Crystal record: Ca2LaNbO6 (I4/m)

This crystal was modelled from Ba2LaNbO6 (I4/m; itself a constructed crystal) by replacing Ba by Ca.

HSE06: hybrid DFT (our DFT code), gave the structure
r2SCAN: meta-GGA DFT (our DFT code), relaxed for itself
MACE-MPA-0: machine-learned potential, relaxed for itself
r2SCAN+rVV10: meta-GGA DFT (our DFT code), relaxed for itself

Computing times, on virtual CPUs of a shared AMD EPYC server
Method | k-points | One run
HSE06 (our DFT code) | 6×6×6 | 45 s on 4 CPUs
HSE06 (VASP) | 3×3×3 | not given
r2SCAN (our DFT code) | 6×6×6 | 47 s on 1 CPU
r2SCAN+rVV10 (our DFT code) | 6×6×6 | 30 s on 1 CPU
TASK (VASP) | 6×6×6 | not given
MN12-SX (VASP) | 3×3×3 | not given
MACE-MPA-0 | n/a | under 1 s on 1 CPU
One run is the wall time to compute the 10-atom cell from scratch, at fixed geometry with those k-points, plus any analysis of its bands, orbitals and charges, which differs between methods. Semilocal runs correct the energies, forces and stresses of HSE06 (VASP) for a coarse k-mesh, and a single run's time leaves them out.

A machine-learned potential finds that this structure, once disturbed, distorts and gains at least 130 meV per atom.

{"space_group": "I4/m (No. 87)", "abc_angstrom": [5.833, 5.833, 8.475], "angles": [90, 90, 90], "sites": [["O", "4e", 0, 0, 0.2684], ["O", "8h", 0.1885, 0.3622, 0], ["Nb", "2b", 0, 0, 0.5], ["Ca", "4d", 0, 0.5, 0.25], ["La", "2a", 0, 0, 0]]}

Ca has 8 O at 2.52 to 2.92 Å; La has 6 O at 2.27 to 2.38 Å; Nb has 6 O at 1.96 to 1.99 Å.

At 0 K, PBEsol in our DFT code finds it unstable, with imaginary vibration at the zone centre (down to 200i cm⁻¹).

Property | HSE06 | r2SCAN | MACE-MPA-0 | r2SCAN+rVV10
Band gap (eV) | 4.53 | 3.45 | n/a | 3.43
Formation energy (eV/atom) | −2.989 | −3.160 | −3.041 | −3.206
Volume per atom (Å³) | 14.42 | 14.49 | 14.92 | 14.36
Harmonic-mean electron mass (m_e) | n/a | 0.969 | n/a | 0.961
Highest TO phonon at Γ (cm⁻¹) | n/a | n/a | 776 | n/a

In HSE06 the gap is indirect.